Relaxed structures from a DFT study of interstitial O in amorphous In-Zn oxide (In:Zn = 1:2)

They can include metastable forms and reference structures, such as a clean host or a free molecule. Learned potentials proposed many of the starting structures, and made any amorphous part.

A periodic cell (In24O84Zn48), relaxed in r2SCAN:
156
Lattice="12.459 0 0 0 12.459 0 0 0 12.459" pbc="T T T"
O 5.982 1.419 0.078
In 12.318 6.798 0.111
Zn 1.872 10.876 0.235
Zn 1.61 4.06 0.261
O 7.943 11.743 0.273
Zn 11.978 1.953 0.372
In 5.25 3.497 0.369
Zn 8.171 2.217 0.468
Zn 2.841 1.547 0.742
O 10.139 2.816 0.718
O 7.345 4.054 0.706
Zn 4.883 9.398 0.717
Zn 11.597 9.544 0.886
Zn 8.033 9.765 0.861
In 9.875 12.282 0.967
In 9.518 4.815 1.102
O 4.687 5.737 1.058
O 11.575 5.235 1.232
O 5.275 11.273 1.214
In 6.617 6.612 1.282
O 1.244 2.445 1.399
O 8.799 6.784 1.382
O 3.063 9.749 1.44
O 9.853 10.231 1.528
Zn 6.694 0.161 1.637
O 6.548 8.744 1.649
O 0.5 10.735 1.602
O 11.48 0.789 1.946
O 0.017 8 1.888
O 8.59 1.13 2.165
Zn 1.596 8.971 2.392
O 5.129 3.46 2.486
O 3.475 1.035 2.592
Zn 3.826 5.01 2.688
In 3.718 11.427 2.675
In 10.353 2.441 2.851
O 1.852 4.878 2.92
Zn 6.988 4.018 2.994
Zn 12.292 5.119 2.98
O 9.002 4.147 3.091
In 0.066 11.909 3.231
O 6.885 5.994 3.258
In 1.565 2.731 3.415
Zn 9.481 10.059 3.404
Zn 6.392 9.267 3.502
O 6.417 0.41 3.608
Zn 8.753 6.511 3.616
Zn 11.578 8.095 3.675
O 11.997 3.35 3.812
O 10.203 11.813 3.94
In 4.942 2.009 4.012
O 9.635 8.212 4.091
O 4.801 10.377 4.091
O 2.093 11.277 4.081
O 2.137 8.226 4.151
In 8.448 0.447 4.333
O 12.091 9.935 4.266
Zn 1.898 6.247 4.439
O 7.744 10.321 4.44
O 0.714 1.019 4.53
O 3.905 5.653 4.524
O 12.192 6.423 4.453
Zn 3.878 8.72 4.74
Zn 5.739 6.161 4.78
O 9.727 2.06 4.909
O 3.047 2.745 4.889
O 6.569 3.28 4.883
O 5.718 8.106 4.91
Zn 2.519 0.404 5.241
Zn 8.608 3.706 5.206
Zn 1.361 9.815 5.174
O 9.046 5.678 5.426
In 6.006 11.556 5.412
Zn 11.107 11.067 5.5
O 4.593 0.689 5.668
Zn 8.688 9.015 5.691
In 11.752 2.012 5.784
Zn 3.45 4.378 5.953
In 11.044 5.9 6.131
O 7.77 0.034 6.303
O 1.859 5.613 6.419
O 11.528 3.926 6.649
O 6.043 5.93 6.677
O 10.051 9.987 6.715
O 11.478 0.023 6.756
Zn 6.129 3.932 6.757
O 3.532 8.521 6.764
In 5.648 8.282 7.023
O 7.791 8.139 7.122
O 1.062 9.658 7.07
O 2.593 12.227 7.133
O 8.098 3.476 7.21
O 5.368 10.538 7.167
Zn 0.983 4.112 7.295
In 1.69 7.55 7.311
O 0.877 2.138 7.365
In 8.047 6.013 7.394
O 11.953 7.378 7.442
Zn 7.679 1.576 7.543
O 4.376 3.498 7.504
Zn 3.231 10.396 7.497
Zn 0.752 0.093 7.642
In 4.068 1.38 7.592
Zn 11.655 9.329 7.681
In 9.639 11.684 7.919
Zn 10.002 3.553 8.005
O 9.958 5.535 8.028
O 9.292 1.119 8.526
O 6.032 1.057 8.6
Zn 6.212 11.544 8.588
Zn 7.968 8.877 8.955
O 8.015 10.844 9.044
Zn 11.009 6.725 9.126
O 5.911 8.506 9.131
O 1.744 4.229 9.159
O 7.102 5.57 9.198
O 11.065 10.549 9.218
O 1.886 7.648 9.345
O 3.194 1.677 9.468
O 11.031 2.977 9.516
O 3.078 10.522 9.497
O 0.755 0.294 9.615
In 0.69 2.398 9.552
O 9.488 7.846 9.614
In 3.758 3.694 9.846
In 5.631 6.729 10.147
Zn 1.615 9.317 10.057
Zn 2.642 12.363 10.102
Zn 1.63 5.922 10.166
Zn 4.656 9.636 10.222
Zn 9.891 1.555 10.311
Zn 6.394 1.676 10.444
O 3.85 5.741 10.358
O 12.105 6.049 10.536
Zn 10.277 9.43 10.53
O 5.678 11.301 10.558
Zn 12.013 11.634 10.619
O 5.706 3.525 10.687
In 7.666 4.424 10.825
O 8.204 2.325 10.945
Zn 11.257 4.318 10.922
Zn 7.596 11.072 10.962
O 9.55 5.187 11.421
O 0.638 10.187 11.375
O 0.298 3.139 11.502
O 8.391 9.324 11.461
O 10.834 0.381 11.6
O 4.52 8.275 11.645
O 7.009 6.479 11.696
In 9.01 7.277 11.671
O 10.935 8.29 11.996
Zn 4.885 12.286 12.041
O 3.312 3.185 12.115
O 2.917 12.396 12.076
Zn 3.564 6.624 12.19
O 1.764 5.979 12.278

A periodic cell (In24O85Zn48), relaxed in r2SCAN:
157
Lattice="12.459 0 0 0 12.459 0 0 0 12.459" pbc="T T T"
O 5.888 1.38 0.04
In 12.377 6.869 0.048
Zn 1.837 10.828 0.22
Zn 1.564 4.081 0.28
O 7.965 11.721 0.3
Zn 11.989 1.903 0.364
In 5.237 3.46 0.382
Zn 8.307 2.267 0.456
Zn 2.789 1.532 0.739
O 10.233 2.893 0.716
O 7.353 4.065 0.721
Zn 4.83 9.354 0.71
Zn 7.999 9.705 0.813
Zn 11.515 9.531 0.907
In 9.653 4.913 1.029
O 4.715 5.701 1.024
O 5.234 11.225 1.138
O 11.707 5.267 1.159
In 6.642 6.546 1.18
O 8.77 6.825 1.199
In 9.86 12.249 1.153
O 1.235 2.469 1.429
Zn 6.662 0.141 1.53
O 3.015 9.748 1.46
O 0.418 10.769 1.533
O 6.509 8.672 1.61
O 9.779 10.156 1.561
O 12.442 8.02 1.881
O 11.481 0.823 2.023
O 8.568 1.281 2.111
Zn 1.577 8.94 2.394
O 5.137 3.462 2.495
O 3.446 1.021 2.591
Zn 3.87 5.009 2.688
In 3.764 11.414 2.664
In 10.449 2.566 2.857
Zn 7.147 3.946 2.859
O 1.901 4.921 2.901
Zn 12.343 5.18 2.948
O 9.225 4.392 3.029
O 6.935 5.928 3.207
In 0.19 11.943 3.193
In 1.66 2.778 3.436
Zn 9.245 10.065 3.415
O 6.317 0.249 3.471
Zn 6.317 9.104 3.482
Zn 8.815 6.399 3.633
Zn 11.529 8.163 3.674
O 12.108 3.424 3.839
O 9.834 11.886 3.827
In 4.994 1.959 3.957
O 9.594 8.161 4.065
O 4.779 10.294 4.069
O 2.11 11.25 4.061
O 2.061 8.216 4.176
O 12.006 10.061 4.224
In 8.259 0.829 4.272
O 7.059 2.775 4.445
O 12.168 6.467 4.427
O 0.796 1.049 4.513
O 3.94 5.636 4.538
Zn 1.925 6.226 4.452
O 7.604 10.105 4.521
Zn 5.766 6.132 4.696
Zn 3.817 8.7 4.737
O 9.835 2.167 4.888
O 3.163 2.795 4.909
O 5.649 8.019 4.962
Zn 2.577 0.384 5.206
Zn 1.265 9.84 5.161
Zn 8.594 3.705 5.305
Zn 10.858 11.227 5.317
In 6.054 11.492 5.339
O 9.04 5.644 5.506
O 4.636 0.665 5.642
Zn 8.682 8.927 5.704
In 11.815 2.037 5.756
Zn 3.59 4.419 6.04
In 11.1 5.857 6.112
O 7.768 0.05 6.213
O 1.88 5.617 6.413
O 6.181 5.597 6.582
O 10.027 10.011 6.631
O 11.451 0.035 6.666
O 11.569 3.916 6.686
O 3.451 8.653 6.731
In 5.576 8.453 7.043
O 1.006 9.706 7.059
O 2.578 12.257 7.105
O 7.725 8.116 7.15
O 5.362 10.608 7.16
O 8.11 3.382 7.26
Zn 1.04 4.097 7.289
In 1.679 7.579 7.267
O 0.904 2.119 7.35
In 8.184 6.101 7.443
O 5.161 6.334 7.4
O 11.94 7.393 7.398
Zn 7.698 1.478 7.528
Zn 3.166 10.449 7.49
Zn 0.712 0.058 7.59
In 4.069 1.367 7.571
O 4.408 3.48 7.627
Zn 11.618 9.364 7.585
Zn 6.261 3.923 7.791
In 9.655 11.672 7.889
Zn 10.021 3.5 8.026
O 10.025 5.486 8.066
O 6.035 1.096 8.609
O 9.301 1.079 8.559
Zn 6.196 11.578 8.596
Zn 7.923 8.933 8.997
O 8.007 10.886 9.027
O 7.077 5.278 9.053
Zn 11.065 6.742 9.101
O 1.724 4.193 9.165
O 5.929 8.537 9.181
O 11.043 10.547 9.184
O 1.908 7.629 9.296
O 3.168 1.618 9.458
In 0.672 2.352 9.528
O 11.026 2.92 9.543
O 9.462 7.819 9.521
O 3.092 10.52 9.487
O 0.694 0.247 9.569
In 3.683 3.613 9.937
In 5.581 6.612 9.855
Zn 1.643 9.29 10.027
Zn 1.662 5.911 10.133
Zn 2.576 12.327 10.088
O 3.841 5.684 10.341
Zn 4.669 9.638 10.257
Zn 9.901 1.49 10.352
Zn 6.381 1.624 10.497
O 12.13 6.047 10.512
Zn 10.282 9.413 10.482
O 5.689 11.328 10.546
Zn 11.978 11.613 10.644
O 5.7 3.497 10.675
Zn 11.305 4.303 10.897
In 7.656 4.391 10.882
O 8.205 2.294 10.973
Zn 7.612 11.121 10.964
O 9.56 5.173 11.343
O 0.639 10.155 11.322
O 8.37 9.326 11.387
O 0.324 3.092 11.492
O 6.95 6.427 11.501
In 8.971 7.269 11.557
O 4.429 8.293 11.638
O 10.825 0.345 11.697
O 10.919 8.293 11.948
Zn 4.786 12.255 11.999
O 3.289 3.179 12.127
Zn 3.613 6.604 12.145
O 2.835 12.39 12.067
O 1.794 5.987 12.246

A periodic cell (In24O85Zn48), relaxed in HSE06:
157
Lattice="12.459 0 0 0 12.459 0 0 0 12.459" pbc="T T T"
O 5.88 1.379 0.026
In 12.378 6.863 0.055
Zn 1.57 4.063 0.25
Zn 1.84 10.825 0.229
O 7.97 11.714 0.3
Zn 11.983 1.901 0.374
In 5.237 3.452 0.373
Zn 8.306 2.283 0.457
Zn 2.804 1.524 0.745
O 10.23 2.905 0.725
O 7.336 4.063 0.717
Zn 4.82 9.344 0.729
Zn 8.008 9.698 0.825
Zn 11.511 9.519 0.934
In 9.644 4.919 1.038
O 4.717 5.7 1.017
O 5.233 11.217 1.145
In 9.856 12.253 1.141
O 11.683 5.288 1.164
In 6.632 6.548 1.173
O 8.747 6.816 1.185
O 1.245 2.462 1.424
Zn 6.658 0.134 1.52
O 3.015 9.758 1.484
O 6.505 8.664 1.618
O 9.783 10.176 1.572
O 0.425 10.764 1.551
O 12.449 8.014 1.887
O 11.468 0.813 2.026
O 8.577 1.276 2.1
Zn 1.568 8.959 2.411
O 5.122 3.446 2.477
O 3.466 0.998 2.583
Zn 3.863 4.994 2.676
In 3.766 11.407 2.671
In 10.436 2.56 2.851
Zn 7.131 3.956 2.851
O 1.893 4.918 2.915
Zn 12.338 5.187 2.949
O 9.215 4.39 3.02
O 6.922 5.936 3.2
In 0.187 11.946 3.192
In 1.623 2.785 3.426
Zn 9.255 10.08 3.429
O 6.324 0.253 3.463
Zn 6.311 9.11 3.493
Zn 8.8 6.402 3.642
Zn 11.529 8.167 3.685
O 12.088 3.423 3.819
O 9.827 11.897 3.847
In 4.995 1.944 3.932
O 9.593 8.167 4.072
O 4.779 10.308 4.079
O 2.108 11.278 4.064
O 2.061 8.225 4.191
O 11.999 10.086 4.231
In 8.254 0.834 4.259
O 7.052 2.776 4.424
O 12.157 6.467 4.434
O 0.761 1.058 4.504
O 3.946 5.605 4.529
Zn 1.934 6.229 4.458
O 7.601 10.106 4.521
Zn 5.754 6.145 4.697
Zn 3.812 8.726 4.76
O 9.835 2.165 4.874
O 3.136 2.754 4.874
O 5.637 8.025 4.972
Zn 2.578 0.436 5.193
Zn 1.26 9.863 5.158
Zn 8.589 3.697 5.292
Zn 10.848 11.255 5.337
In 6.057 11.504 5.334
O 9.041 5.64 5.505
O 4.659 0.682 5.636
Zn 8.681 8.949 5.714
In 11.799 2.041 5.754
Zn 3.584 4.378 6.011
In 11.093 5.866 6.108
O 7.75 0.063 6.178
O 1.89 5.624 6.419
O 6.176 5.611 6.593
O 10.036 10.02 6.648
O 11.457 0.05 6.685
O 11.561 3.929 6.667
O 3.46 8.659 6.75
In 5.58 8.462 7.046
O 7.726 8.104 7.147
O 1.016 9.688 7.052
O 2.593 12.282 7.089
O 8.121 3.366 7.25
O 5.384 10.608 7.156
Zn 1.029 4.115 7.294
In 1.69 7.583 7.271
O 0.869 2.142 7.357
In 8.177 6.097 7.425
O 5.198 6.342 7.401
O 11.948 7.38 7.393
Zn 7.737 1.454 7.518
Zn 3.176 10.468 7.492
Zn 0.734 0.1 7.588
In 4.12 1.354 7.569
O 4.422 3.463 7.595
Zn 11.632 9.35 7.576
Zn 6.273 3.916 7.776
In 9.702 11.641 7.944
Zn 10.019 3.535 8.017
O 10.016 5.509 8.044
O 9.301 1.028 8.585
O 6.067 1.089 8.602
Zn 6.233 11.571 8.595
O 7.096 5.264 9.045
Zn 7.922 8.908 8.996
O 8.03 10.855 9.034
Zn 11.066 6.739 9.099
O 1.722 4.173 9.177
O 5.926 8.507 9.179
O 11.07 10.524 9.208
O 1.872 7.625 9.293
O 3.246 1.607 9.448
In 0.621 2.374 9.522
O 10.998 2.939 9.543
O 9.465 7.813 9.542
O 3.1 10.531 9.482
O 0.706 0.286 9.574
In 5.591 6.579 9.825
In 3.678 3.601 9.938
Zn 1.667 9.301 10.025
Zn 1.647 5.907 10.133
Zn 2.585 12.349 10.091
O 3.851 5.675 10.318
Zn 4.676 9.626 10.251
Zn 9.887 1.501 10.361
Zn 6.378 1.64 10.49
O 12.115 6.04 10.522
Zn 10.291 9.391 10.501
O 5.697 11.313 10.541
Zn 12.005 11.624 10.643
O 5.694 3.51 10.674
Zn 11.285 4.306 10.919
In 7.644 4.398 10.891
O 8.199 2.316 10.973
Zn 7.606 11.084 10.973
O 0.654 10.162 11.322
O 9.538 5.172 11.361
O 8.38 9.308 11.408
O 0.306 3.085 11.488
O 6.938 6.426 11.49
In 8.966 7.259 11.561
O 4.385 8.315 11.649
O 10.823 0.341 11.698
O 10.924 8.277 11.969
Zn 4.795 12.234 12.003
O 3.298 3.175 12.12
Zn 3.62 6.593 12.123
O 2.843 12.385 12.067
O 1.788 5.983 12.236

A periodic cell (In24O85Zn48, charge -1, net moment 1 μB), relaxed in r2SCAN:
157
Lattice="12.459 0 0 0 12.459 0 0 0 12.459" pbc="T T T"
In 12.365 6.875 0.042
O 5.897 1.393 0.051
Zn 1.839 10.841 0.235
Zn 1.57 4.086 0.292
O 7.967 11.725 0.293
Zn 11.993 1.91 0.377
In 5.235 3.477 0.38
Zn 8.288 2.276 0.454
O 10.228 2.886 0.705
O 7.349 4.08 0.693
Zn 4.818 9.381 0.735
Zn 2.788 1.539 0.755
Zn 8.004 9.71 0.824
Zn 11.513 9.54 0.899
In 9.634 4.912 0.992
O 4.71 5.707 1.026
In 6.638 6.557 1.139
O 8.766 6.834 1.15
O 11.687 5.276 1.153
O 5.234 11.249 1.153
In 9.86 12.262 1.152
O 1.231 2.474 1.446
Zn 6.673 0.151 1.542
O 3.005 9.787 1.493
O 0.4 10.797 1.531
O 6.504 8.683 1.605
O 9.784 10.172 1.567
O 12.437 8.034 1.875
O 11.472 0.837 2.043
O 8.555 1.275 2.107
Zn 1.564 8.959 2.397
O 5.148 3.475 2.498
O 3.441 1.043 2.613
Zn 3.884 5.027 2.703
In 3.774 11.438 2.69
In 10.441 2.587 2.86
Zn 7.147 3.968 2.858
O 1.905 4.926 2.883
Zn 12.348 5.183 2.933
O 9.207 4.387 2.98
O 6.94 5.958 3.158
In 0.187 11.956 3.206
Zn 9.248 10.072 3.419
O 6.307 0.245 3.486
In 1.679 2.798 3.456
Zn 6.319 9.082 3.489
Zn 8.819 6.392 3.617
Zn 11.529 8.168 3.672
O 12.112 3.438 3.843
O 9.833 11.889 3.845
In 4.999 1.979 3.977
O 9.593 8.168 4.05
O 4.781 10.285 4.067
O 2.104 11.257 4.071
O 2.053 8.231 4.164
O 12.012 10.066 4.229
In 8.257 0.832 4.283
O 7.074 2.754 4.422
Zn 1.919 6.237 4.446
O 12.2 6.478 4.413
O 0.809 1.066 4.526
O 3.93 5.713 4.526
O 7.603 10.104 4.513
Zn 5.8 6.112 4.706
Zn 3.824 8.671 4.711
O 9.837 2.178 4.886
O 3.201 2.869 4.916
O 5.651 8.007 4.972
Zn 2.574 0.374 5.222
Zn 1.274 9.836 5.178
Zn 8.546 3.712 5.341
Zn 10.859 11.218 5.329
In 6.049 11.475 5.35
O 9.155 5.621 5.435
O 4.62 0.659 5.644
Zn 8.662 8.917 5.699
In 11.81 2.044 5.765
Zn 3.659 4.526 6.081
In 11.15 5.854 6.11
O 7.761 0.039 6.222
O 6.451 5.308 6.291
O 1.878 5.627 6.412
O 10.024 9.988 6.631
O 11.443 0.037 6.672
O 11.605 3.921 6.709
O 3.415 8.689 6.687
O 7.698 8.088 7.127
In 5.523 8.361 7.07
O 0.99 9.727 7.074
O 2.578 12.258 7.12
O 5.36 10.567 7.16
O 8.175 3.317 7.285
Zn 1.083 4.081 7.282
In 8.148 6.053 7.322
In 1.698 7.583 7.282
O 0.913 2.103 7.353
O 11.965 7.388 7.406
Zn 3.2 10.461 7.493
Zn 0.705 0.038 7.596
In 4.063 1.373 7.577
Zn 7.702 1.455 7.564
O 4.387 3.473 7.649
O 4.882 6.397 7.638
Zn 11.617 9.35 7.597
Zn 6.239 3.976 7.697
In 9.644 11.636 7.896
Zn 10.03 3.534 8.03
O 9.999 5.514 8.03
O 9.27 1.002 8.625
O 6.019 1.064 8.613
Zn 6.187 11.545 8.595
O 7.083 5.261 9.002
Zn 7.908 8.893 8.965
O 7.995 10.845 9.022
Zn 11.047 6.733 9.092
O 1.723 4.189 9.169
O 5.942 8.546 9.215
O 11.05 10.542 9.191
O 1.93 7.628 9.309
O 3.156 1.616 9.47
In 0.675 2.347 9.527
O 11.024 2.911 9.537
O 9.478 7.847 9.516
O 3.108 10.525 9.489
O 0.694 0.241 9.576
In 5.53 6.564 9.752
In 3.682 3.609 9.937
Zn 1.676 9.288 10.048
Zn 1.673 5.908 10.147
Zn 2.579 12.322 10.096
Zn 4.686 9.632 10.274
Zn 9.901 1.489 10.371
O 3.817 5.662 10.412
Zn 6.381 1.622 10.491
O 12.13 6.045 10.5
Zn 10.268 9.427 10.493
O 5.691 11.336 10.559
O 5.69 3.488 10.676
Zn 11.982 11.605 10.651
In 7.64 4.397 10.836
Zn 11.309 4.3 10.889
O 8.201 2.302 10.969
Zn 7.613 11.108 10.958
O 9.552 5.17 11.309
O 0.656 10.156 11.33
O 8.38 9.332 11.407
O 0.326 3.093 11.495
O 6.917 6.432 11.45
In 8.947 7.267 11.519
O 10.842 0.345 11.711
O 4.336 8.351 11.68
O 10.918 8.297 11.946
Zn 4.792 12.27 12.009
O 3.286 3.173 12.141
O 2.838 12.4 12.077
Zn 3.607 6.624 12.161
O 1.78 5.995 12.265

A periodic cell (In24O85Zn48, charge -1, net moment 1 μB), relaxed in HSE06:
157
Lattice="12.459 0 0 0 12.459 0 0 0 12.459" pbc="T T T"
O 5.888 1.389 0.035
In 12.366 6.869 0.048
Zn 1.843 10.835 0.241
Zn 1.574 4.068 0.263
O 7.973 11.717 0.295
Zn 11.984 1.906 0.387
In 5.237 3.468 0.372
Zn 8.289 2.292 0.453
O 10.226 2.898 0.714
O 7.332 4.076 0.69
Zn 4.812 9.365 0.749
Zn 2.804 1.531 0.758
Zn 8.011 9.702 0.833
Zn 11.509 9.53 0.932
In 9.627 4.917 1.002
O 4.713 5.707 1.019
In 6.632 6.555 1.143
O 8.749 6.826 1.145
In 9.854 12.264 1.148
O 11.665 5.296 1.157
O 5.234 11.235 1.157
O 1.24 2.461 1.439
Zn 6.669 0.143 1.53
O 3.007 9.788 1.511
O 0.406 10.797 1.542
O 6.5 8.673 1.615
O 9.784 10.188 1.578
O 12.447 8.029 1.883
O 11.457 0.829 2.049
O 8.56 1.272 2.093
Zn 1.563 8.967 2.416
O 5.131 3.459 2.481
O 3.465 1.014 2.598
Zn 3.876 5.013 2.688
In 3.779 11.426 2.693
In 10.425 2.583 2.858
Zn 7.133 3.978 2.852
O 1.895 4.923 2.892
Zn 12.34 5.195 2.934
O 9.198 4.383 2.97
O 6.928 5.964 3.157
In 0.194 11.963 3.199
In 1.637 2.808 3.442
Zn 9.253 10.084 3.433
O 6.314 0.245 3.475
Zn 6.311 9.081 3.503
Zn 8.805 6.394 3.628
Zn 11.532 8.175 3.687
O 12.089 3.44 3.821
In 5.001 1.96 3.947
O 9.815 11.9 3.86
O 9.595 8.176 4.059
O 4.781 10.297 4.079
O 2.108 11.292 4.074
O 2.055 8.241 4.184
O 12.007 10.098 4.231
In 8.249 0.842 4.272
O 7.064 2.751 4.399
O 12.195 6.481 4.421
O 0.77 1.078 4.515
O 3.93 5.668 4.518
Zn 1.927 6.239 4.45
O 7.597 10.099 4.516
Zn 5.785 6.114 4.719
Zn 3.818 8.702 4.744
O 9.833 2.179 4.876
O 3.164 2.807 4.88
O 5.633 8.008 4.983
Zn 2.579 0.443 5.204
Zn 1.27 9.869 5.171
Zn 8.528 3.709 5.339
Zn 10.848 11.252 5.341
In 6.054 11.486 5.345
O 9.163 5.619 5.432
O 4.65 0.678 5.64
Zn 8.666 8.937 5.71
In 11.792 2.051 5.762
Zn 3.64 4.468 6.045
In 11.141 5.861 6.103
O 7.744 0.053 6.189
O 6.469 5.316 6.292
O 1.886 5.633 6.419
O 10.035 10.003 6.643
O 11.449 0.052 6.687
O 11.599 3.934 6.692
O 3.429 8.689 6.718
O 7.703 8.081 7.127
In 5.537 8.376 7.069
O 1 9.704 7.062
O 2.594 12.283 7.098
O 5.381 10.571 7.155
O 8.179 3.303 7.283
Zn 1.067 4.101 7.293
In 8.14 6.05 7.307
In 1.702 7.589 7.28
O 0.876 2.126 7.362
O 11.967 7.376 7.399
Zn 3.211 10.482 7.492
Zn 0.728 0.084 7.592
In 4.116 1.357 7.579
Zn 7.738 1.434 7.554
O 4.391 3.457 7.62
O 4.901 6.404 7.634
Zn 11.63 9.338 7.584
Zn 6.241 3.986 7.677
In 9.692 11.611 7.948
Zn 10.026 3.562 8.023
O 9.986 5.532 8.012
O 9.274 0.961 8.645
O 6.051 1.054 8.609
Zn 6.225 11.537 8.595
O 7.089 5.261 9.004
Zn 7.914 8.871 8.968
O 8.021 10.819 9.029
Zn 11.045 6.726 9.087
O 1.72 4.17 9.183
O 5.941 8.521 9.209
O 11.075 10.52 9.213
O 1.89 7.624 9.302
O 3.232 1.604 9.46
In 0.628 2.367 9.524
O 11.001 2.929 9.539
O 9.481 7.837 9.541
O 3.116 10.536 9.481
O 0.705 0.278 9.579
In 5.547 6.548 9.754
In 3.679 3.6 9.933
Zn 1.698 9.298 10.039
Zn 1.657 5.906 10.145
Zn 2.587 12.342 10.098
Zn 4.691 9.622 10.266
Zn 9.89 1.5 10.379
O 3.827 5.656 10.384
Zn 6.379 1.64 10.484
O 12.114 6.039 10.51
Zn 10.282 9.402 10.51
O 5.701 11.317 10.555
Zn 12.009 11.617 10.65
O 5.684 3.501 10.676
In 7.629 4.405 10.843
Zn 11.29 4.303 10.911
O 8.195 2.323 10.967
Zn 7.609 11.073 10.967
O 9.531 5.17 11.328
O 0.673 10.164 11.325
O 8.39 9.313 11.425
O 0.309 3.085 11.493
O 6.913 6.432 11.454
In 8.947 7.259 11.531
O 10.837 0.339 11.711
O 4.307 8.362 11.68
O 10.926 8.286 11.97
Zn 4.802 12.248 12.011
O 3.295 3.17 12.135
Zn 3.611 6.61 12.14
O 2.848 12.393 12.076
O 1.773 5.991 12.255

A periodic cell (In24O85Zn48, charge -1, net moment 1 μB), relaxed in HSE06:
157
Lattice="12.459 0 0 0 12.459 0 0 0 12.459" pbc="T T T"
O 5.927 1.386 0.044
In 12.331 6.869 0.098
Zn 1.868 10.786 0.181
O 8.001 11.696 0.246
Zn 1.539 4.069 0.333
Zn 11.971 1.864 0.37
Zn 8.253 2.285 0.424
In 5.26 3.45 0.391
Zn 2.824 1.498 0.738
O 10.216 2.862 0.675
O 7.322 4.081 0.706
Zn 4.866 9.305 0.7
Zn 8.023 9.682 0.826
In 9.612 4.883 0.946
O 4.726 5.739 1.043
Zn 11.482 9.508 0.99
O 8.795 6.813 1.113
O 5.264 11.179 1.103
In 9.856 12.245 1.137
O 11.662 5.247 1.153
In 6.68 6.528 1.166
O 1.231 2.381 1.413
O 3.04 9.711 1.432
Zn 6.705 0.087 1.503
O 0.46 10.73 1.539
O 6.524 8.645 1.634
O 9.77 10.179 1.617
O 12.435 8.007 1.923
O 11.458 0.783 2.058
O 8.563 1.247 2.064
Zn 1.556 8.997 2.406
O 3.553 0.934 2.506
O 5.113 3.457 2.489
Zn 3.855 5.006 2.659
In 3.804 11.35 2.65
In 10.37 2.563 2.819
Zn 7.149 3.973 2.846
O 9.207 4.385 2.921
O 1.875 4.876 2.883
Zn 12.292 5.17 2.945
O 6.967 5.965 3.174
In 0.213 11.906 3.198
O 6.367 0.154 3.447
In 1.554 2.759 3.39
Zn 6.349 9.012 3.539
Zn 9.239 10.048 3.478
Zn 8.865 6.326 3.673
Zn 11.564 8.157 3.742
O 12.045 3.404 3.803
In 5.046 1.87 3.863
O 9.816 11.858 3.889
O 4.831 10.261 4.049
O 9.627 8.141 4.072
O 2.159 11.279 4.072
O 2.06 8.267 4.164
In 8.27 0.808 4.282
O 7.067 2.672 4.315
O 12.061 10.072 4.271
Zn 1.888 6.286 4.412
O 12.243 6.437 4.432
O 0.737 1.033 4.501
O 3.928 5.644 4.495
O 7.608 10.018 4.599
Zn 5.81 6.057 4.743
Zn 3.829 8.712 4.705
O 9.797 2.184 4.83
O 3.104 2.628 4.761
O 5.6 7.948 5.025
Zn 2.604 0.47 5.178
Zn 1.323 9.842 5.27
In 6.091 11.48 5.335
Zn 8.352 3.707 5.403
O 9.295 5.57 5.447
Zn 10.871 11.218 5.363
O 4.713 0.691 5.623
In 11.715 1.997 5.666
Zn 3.484 4.245 5.765
Zn 8.724 8.827 5.758
O 6.66 5.043 6.099
O 7.751 0.085 6.234
In 11.225 5.876 6.171
O 1.951 5.549 6.362
O 11.376 0.116 6.687
O 11.768 3.844 6.731
O 3.382 8.834 6.66
O 10.055 9.973 6.651
O 2.603 0.009 7.11
O 7.716 7.905 7.114
In 5.591 8.424 7.079
O 0.914 10.239 7.125
O 5.381 10.601 7.14
O 0.886 2.199 7.317
O 8.433 3.321 7.323
In 8.2 5.819 7.318
Zn 1.152 4.161 7.391
O 11.965 7.411 7.398
Zn 3.242 10.628 7.442
O 4.124 3.537 7.524
In 2.631 7.115 7.524
In 4.161 1.437 7.568
Zn 7.745 1.557 7.574
Zn 5.539 4.807 7.628
Zn 11.718 9.302 7.558
Zn 0.647 12.159 7.578
O 4.648 6.622 7.836
In 9.654 11.599 7.921
Zn 10.177 3.498 8.044
O 10.098 5.47 8.058
Zn 6.295 11.587 8.541
O 6.028 1.092 8.587
O 9.138 0.86 8.765
Zn 7.982 8.797 8.892
O 6.906 5.407 8.975
O 8.015 10.739 8.978
Zn 11.124 6.773 9.065
O 5.994 8.634 9.191
O 11.065 10.536 9.206
O 1.682 4.202 9.253
O 1.84 7.605 9.301
O 3.14 10.563 9.428
O 0.711 0.241 9.509
O 3.13 1.683 9.453
In 0.713 2.309 9.595
O 11.092 2.828 9.554
O 9.522 7.815 9.553
Zn 1.645 9.36 9.845
In 3.639 3.625 10.044
In 5.471 6.779 9.954
Zn 2.596 12.353 10.062
Zn 4.721 9.725 10.232
Zn 1.599 5.925 10.257
Zn 9.877 1.484 10.397
O 3.787 5.678 10.435
Zn 6.399 1.639 10.461
Zn 10.292 9.406 10.5
O 5.732 11.395 10.52
O 12.082 6.04 10.565
Zn 12.001 11.615 10.625
O 5.654 3.487 10.69
In 7.572 4.434 10.731
O 8.185 2.375 10.939
Zn 11.286 4.276 10.883
Zn 7.632 11.032 10.915
O 0.717 10.18 11.237
O 9.497 5.129 11.269
O 8.399 9.29 11.428
O 0.328 3.092 11.519
O 6.931 6.426 11.48
In 8.976 7.243 11.515
O 4.453 8.287 11.572
O 10.872 0.338 11.72
O 10.947 8.317 11.981
Zn 4.825 12.259 12.011
O 2.865 12.374 12.032
O 3.29 3.189 12.194
Zn 3.583 6.612 12.207
O 1.755 6.009 12.329
